Relaxed crystal structures

YRu3B2 (P6/mmm), relaxed in PBEsol:
{"group": "P6/mmm", "cell": {"a": 5.45, "c": 2.998}, "sites": [["Y", "1a", 0, 0, 0], ["Ru", "3g", 0.5, 0, 0.5], ["B", "2c", "1/3", "2/3", 0]]}

LiYB (Cmcm), relaxed in r2SCAN:
{"group": "Cmcm", "cell": {"a": 3.574, "b": 20.091, "c": 3.205}, "sites": [["Li", "4c", 0, 0.2079, 0.25], ["Y", "4c", 0, 0.4208, 0.25], ["B", "4c", 0, 0.0157, 0.25]]}

Y2B4C (Immm), relaxed in r2SCAN:
{"group": "Immm", "cell": {"a": 3.282, "b": 6.583, "c": 7.549}, "sites": [["Y", "4i", 0, 0, 0.2336], ["B", "4g", 0, 0.3661, 0], ["B", "4h", 0, 0.2735, 0.5], ["C", "2b", 0, 0.5, 0.5]]}

Y2B4C (Pbam), relaxed in r2SCAN:
{"group": "Pbam", "cell": {"a": 13.193, "b": 6.356, "c": 3.842}, "sites": [["Y", "4g", 0.1752, 0.8057, 0], ["Y", "4g", 0.0737, 0.3002, 0], ["B", "4h", 0.0794, 0.0449, 0.5], ["B", "4h", 0.1994, 0.1512, 0.5], ["B", "4h", 0.3091, 0.9745, 0.5], ["B", "4h", 0.4406, 0.0813, 0.5], ["C", "4h", 0.9658, 0.1789, 0.5]]}

YScB4 (P6/mmm), relaxed in r2SCAN:
{"group": "P6/mmm", "cell": {"a": 3.214, "c": 7.415}, "sites": [["Y", "1a", 0, 0, 0], ["Sc", "1b", 0, 0, 0.5], ["B", "4h", "1/3", "2/3", 0.2655]]}

Y2Os3B5 (C2), relaxed in r2SCAN:
{"group": "C2", "cell": {"a": 10.397, "b": 4.013, "c": 8.136, "beta": 126.26}, "sites": [["Y", "4c", 0.1675, 0, 0.7576], ["Os", "2a", 0, 0.1934, 0], ["Os", "4c", 0.1293, 0.474, 0.4004], ["B", "2b", 0, 0.4879, 0.5], ["B", "4c", 0.0059, 0.7048, 0.1103], ["B", "4c", 0.1434, 0.983, 0.3085]]}

YOsB2 (Pnma), relaxed in r2SCAN:
{"group": "Pnma", "cell": {"a": 5.89, "b": 5.306, "c": 6.371}, "sites": [["Y", "4c", 0.0099, 0.25, 0.6649], ["Os", "4c", 0.1765, 0.25, 0.1806], ["B", "8d", 0.3635, 0.0826, 0.46]]}
